Relaxed structures from a DFT study of these cases:
- Al migration by the vacancy mechanism in Ti2AlN (P63/mmc)
- a neutral Al vacancy in Ti2AlN (P63/mmc)

They can include metastable forms and reference structures, such as a clean host or a free molecule. Learned potentials proposed many of the starting structures, and made any amorphous part.

The perfect supercell (32 Al, 32 N and 64 Ti atoms), relaxed in r2SCAN:
128
Lattice="-5.9538 -10.3122 0 -11.9075 0 0 0 0 -13.6211" pbc="T T T"
Ti -14.893 -8.596 -12.456
Ti -11.915 -8.596 -12.456
Ti -8.939 -8.596 -12.456
Ti -5.962 -8.596 -12.456
Ti -13.404 -6.018 -12.456
Ti -10.427 -6.018 -12.456
Ti -7.45 -6.018 -12.457
Ti -4.473 -6.018 -12.456
Ti -11.915 -3.44 -12.456
Ti -8.939 -3.44 -12.457
Ti -5.962 -3.44 -12.457
Ti -2.985 -3.44 -12.457
Ti -10.427 -0.862 -12.457
Ti -7.45 -0.862 -12.457
Ti -4.473 -0.862 -12.457
Ti -1.496 -0.862 -12.456
Al -16.378 -9.454 -10.217
Al -13.4 -9.454 -10.217
Al -10.423 -9.454 -10.216
Al -7.447 -9.454 -10.216
Al -14.889 -6.875 -10.217
Al -11.912 -6.875 -10.217
Al -8.935 -6.876 -10.216
Al -5.958 -6.875 -10.217
Al -13.4 -4.297 -10.216
Al -10.423 -4.297 -10.217
Al -7.447 -4.298 -10.217
Al -4.47 -4.297 -10.217
Al -11.912 -1.719 -10.217
Al -8.935 -1.719 -10.217
Al -5.958 -1.72 -10.217
Al -2.981 -1.719 -10.217
Ti -14.891 -8.596 -7.977
Ti -11.914 -8.596 -7.977
Ti -8.937 -8.596 -7.977
Ti -5.96 -8.596 -7.977
Ti -13.402 -6.018 -7.977
Ti -10.426 -6.018 -7.977
Ti -7.449 -6.018 -7.977
Ti -4.472 -6.018 -7.977
Ti -11.914 -3.44 -7.977
Ti -8.937 -3.44 -7.977
Ti -5.961 -3.439 -7.977
Ti -2.983 -3.439 -7.977
Ti -10.425 -0.862 -7.977
Ti -7.449 -0.862 -7.977
Ti -4.472 -0.861 -7.977
Ti -1.495 -0.861 -7.977
N -13.399 -7.734 -6.811
N -10.422 -7.734 -6.811
N -7.445 -7.734 -6.811
N -4.468 -7.734 -6.812
N -11.911 -5.156 -6.811
N -8.934 -5.156 -6.811
N -5.957 -5.156 -6.811
N -2.98 -5.156 -6.811
N -10.422 -2.578 -6.811
N -7.445 -2.578 -6.811
N -4.469 -2.578 -6.811
N -1.492 -2.578 -6.811
N -8.934 0 -6.812
N -5.957 0 -6.811
N -2.98 0 -6.811
N -0.003 0 -6.811
Ti -16.372 -9.451 -5.646
Ti -13.396 -9.451 -5.646
Ti -10.419 -9.451 -5.646
Ti -7.442 -9.451 -5.646
Ti -14.884 -6.873 -5.646
Ti -11.907 -6.873 -5.646
Ti -8.93 -6.873 -5.646
Ti -5.953 -6.873 -5.646
Ti -13.396 -4.295 -5.646
Ti -10.419 -4.295 -5.646
Ti -7.442 -4.295 -5.646
Ti -4.465 -4.295 -5.646
Ti -11.907 -1.717 -5.646
Ti -8.93 -1.717 -5.646
Ti -5.954 -1.717 -5.646
Ti -2.977 -1.717 -5.646
Al -14.888 -8.593 -3.406
Al -11.911 -8.593 -3.406
Al -8.934 -8.593 -3.406
Al -5.957 -8.593 -3.406
Al -13.4 -6.015 -3.406
Al -10.423 -6.016 -3.406
Al -7.446 -6.015 -3.406
Al -4.469 -6.016 -3.406
Al -11.911 -3.437 -3.406
Al -8.934 -3.437 -3.406
Al -5.957 -3.437 -3.406
Al -2.98 -3.437 -3.406
Al -10.423 -0.859 -3.406
Al -7.446 -0.859 -3.406
Al -4.469 -0.859 -3.406
Al -1.492 -0.859 -3.406
Ti -16.374 -9.451 -1.166
Ti -13.397 -9.451 -1.166
Ti -10.42 -9.451 -1.166
Ti -7.443 -9.451 -1.166
Ti -14.886 -6.873 -1.166
Ti -11.909 -6.873 -1.166
Ti -8.932 -6.873 -1.166
Ti -5.955 -6.873 -1.166
Ti -13.397 -4.295 -1.166
Ti -10.42 -4.295 -1.167
Ti -7.443 -4.295 -1.166
Ti -4.466 -4.295 -1.167
Ti -11.909 -1.717 -1.166
Ti -8.932 -1.717 -1.167
Ti -5.955 -1.717 -1.166
Ti -2.978 -1.717 -1.166
N -13.401 -7.735 -0.001
N -10.424 -7.734 -0.001
N -7.447 -7.734 -0.001
N -4.47 -7.735 -0.001
N -11.912 -5.156 -0.001
N -8.935 -5.156 -0.001
N -5.958 -5.157 -0.001
N -2.982 -5.157 -0.001
N -10.424 -2.578 -0.001
N -7.447 -2.578 -0.001
N -4.47 -2.579 -0.001
N -1.493 -2.579 -0.001
N -8.935 0 -0.001
N -5.958 0 -0.001
N -2.981 0 -0.001
N -0.005 -0.001 -0.001
